Relaxed crystal structures

ScZr2Sn (Cmcm), relaxed in r2SCAN:
{"group": "Cmcm", "cell": {"a": 4.286, "b": 20.721, "c": 4.294}, "sites": [["Sc", "4c", 0, 0.1896, 0.25], ["Zr", "4c", 0, 0.5556, 0.25], ["Zr", "4c", 0, 0.9421, 0.25], ["Sn", "4c", 0, 0.3331, 0.25]]}

HoZr2Pb (Cmcm), relaxed in r2SCAN:
{"group": "Cmcm", "cell": {"a": 4.395, "b": 21.406, "c": 4.412}, "sites": [["Ho", "4c", 0, 0.1889, 0.25], ["Zr", "4c", 0, 0.552, 0.25], ["Zr", "4c", 0, 0.9462, 0.25], ["Pb", "4c", 0, 0.3369, 0.25]]}

ScZr3 (Pm-3m), relaxed in r2SCAN:
{"group": "Pm-3m", "cell": {"a": 4.542}, "sites": [["Zr", "3c", 0, 0.5, 0.5], ["Sc", "1a", 0, 0, 0]]}
